Relaxed crystal structures

TbBS3 (Pna21), relaxed in PBE:
{"group": "Pna2_1", "cell": {"a": 7.224, "b": 6.173, "c": 8.75}, "sites": [["Tb", "4a", 0.1218, 0.0528, 0], ["B", "4a", 0.1421, 0.6028, 0.1673], ["S", "4a", 0.0085, 0.3725, 0.5035], ["S", "4a", 0.1745, 0.8271, 0.3015], ["S", "4a", 0.208, 0.8664, 0.6953]]}

KNa2BN2 (I4/mmm), relaxed in PBE:
{"group": "I4/mmm", "cell": {"a": 4.251, "c": 10.414}, "sites": [["Na", "4d", 0, 0.5, 0.25], ["K", "2b", 0, 0, 0.5], ["B", "2a", 0, 0, 0], ["N", "4e", 0, 0, 0.1301]]}

Ba3B2N4 (C2/m), relaxed in PBE:
{"group": "C2/m", "cell": {"a": 11.197, "b": 8.159, "c": 8.555, "beta": 108.65}, "sites": [["Ba", "4e", 0.25, 0.25, 0], ["Ba", "8j", 0.0815, 0.2549, 0.3268], ["B", "2a", 0, 0, 0], ["B", "2b", 0, 0.5, 0], ["B", "4i", 0.3313, 0, 0.3406], ["N", "4i", 0.049, 0, 0.8744], ["N", "4i", 0.1103, 0.5, 0.1248], ["N", "8j", 0.3312, 0.1658, 0.3409]]}

Sr2BN2Br (R-3m), relaxed in PBE:
{"group": "R-3m", "cell": {"a": 4.139, "c": 26.886}, "sites": [["Sr", "6c", 0, 0, 0.2525], ["B", "3a", 0, 0, 0], ["N", "6c", 0, 0, 0.0502], ["Br", "3b", 0, 0, 0.5]]}

Ca2BN2Br (R-3m), relaxed in PBE:
{"group": "R-3m", "cell": {"a": 3.879, "c": 26.112}, "sites": [["Ca", "6c", 0, 0, 0.2516], ["B", "3a", 0, 0, 0], ["N", "6c", 0, 0, 0.0516], ["Br", "3b", 0, 0, 0.5]]}

Sr2BN2Cl (R-3m), relaxed in PBE:
{"group": "R-3m", "cell": {"a": 4.106, "c": 26.022}, "sites": [["Sr", "6c", 0, 0, 0.2492], ["B", "3a", 0, 0, 0], ["N", "6c", 0, 0, 0.0518], ["Cl", "3b", 0, 0, 0.5]]}

Rb3BO3 (Cmcm), relaxed in PBE:
{"group": "Cmcm", "cell": {"a": 5.32, "b": 12.013, "c": 9.795}, "sites": [["Rb", "4c", 0, 0.9489, 0.25], ["Rb", "8f", 0, 0.3486, 0.5348], ["B", "4c", 0, 0.2188, 0.25], ["O", "4c", 0, 0.3364, 0.25], ["O", "8f", 0, 0.1598, 0.126]]}

K3BO3 (Cmcm), relaxed in PBE:
{"group": "Cmcm", "cell": {"a": 4.951, "b": 11.566, "c": 9.623}, "sites": [["K", "4c", 0, 0.9517, 0.25], ["K", "8f", 0, 0.3485, 0.5282], ["B", "4c", 0, 0.2194, 0.25], ["O", "4c", 0, 0.3415, 0.25], ["O", "8f", 0, 0.1583, 0.1239]]}

K3BO3 (P-1), relaxed in PBE:
{"group": "P-1", "cell": {"a": 5.764, "b": 5.403, "c": 9.943, "alpha": 102.34, "beta": 79.28, "gamma": 116.15}, "sites": [["K", "2i", 0.0376, 0.0241, 0.2242], ["K", "2i", 0.3185, 0.6653, 0.6045], ["K", "2i", 0.3283, 0.646, 0.9296], ["B", "2i", 0.3425, 0.6632, 0.2371], ["O", "2i", 0.3984, 0.5468, 0.3331], ["O", "2i", 0.5363, 0.8919, 0.1784], ["O", "2i", 0.0922, 0.5415, 0.1936]]}

Sn2(BO3)Br (P321), relaxed in PBE:
{"group": "P321", "cell": {"a": 4.934, "c": 6.738}, "sites": [["Sn", "2d", "1/3", "2/3", 0.2055], ["B", "1a", 0, 0, 0], ["O", "3e", 0.2817, 0, 0], ["Br", "1b", 0, 0, 0.5]]}

Sn2(BO3)Cl (P321), relaxed in PBE:
{"group": "P321", "cell": {"a": 4.911, "c": 6.399}, "sites": [["Sn", "2d", "1/3", "2/3", 0.2169], ["B", "1a", 0, 0, 0], ["O", "3e", 0.283, 0, 0], ["Cl", "1b", 0, 0, 0.5]]}

Sn2(BO3)Br (P-3c1), relaxed in PBE:
{"group": "P-3c1", "cell": {"a": 4.934, "c": 13.476}, "sites": [["Sn", "4d", "1/3", "2/3", 0.3527], ["B", "2a", 0, 0, 0.25], ["O", "6f", 0.2817, 0, 0.25], ["Br", "2b", 0, 0, 0]]}
